Relaxed structures from a DFT study of TaI4 (P-1)

They can include metastable forms and reference structures, such as a clean host or a free molecule. Learned potentials proposed many of the starting structures, and made any amorphous part.

A crystal (TaI4), relaxed in rev-vdW-DF2:
{"group": "P-1", "cell": {"a": 7.106, "b": 10.697, "c": 10.771, "alpha": 79.69, "beta": 89.91, "gamma": 75.27}, "sites": [["I", "2i", 0.0295, 0.6798, 0.97], ["I", "2i", 0.0779, 0.4564, 0.3353], ["I", "2i", 0.1237, 0.0963, 0.3631], ["I", "2i", 0.2044, 0.129, 0.7151], ["I", "2i", 0.2455, 0.9463, 0.0773], ["I", "2i", 0.3455, 0.7094, 0.496], ["I", "2i", 0.4295, 0.428, 0.8122], ["I", "2i", 0.4882, 0.7599, 0.8306], ["Ta", "2i", 0.1142, 0.9112, 0.835], ["Ta", "2i", 0.189, 0.6725, 0.721]]}
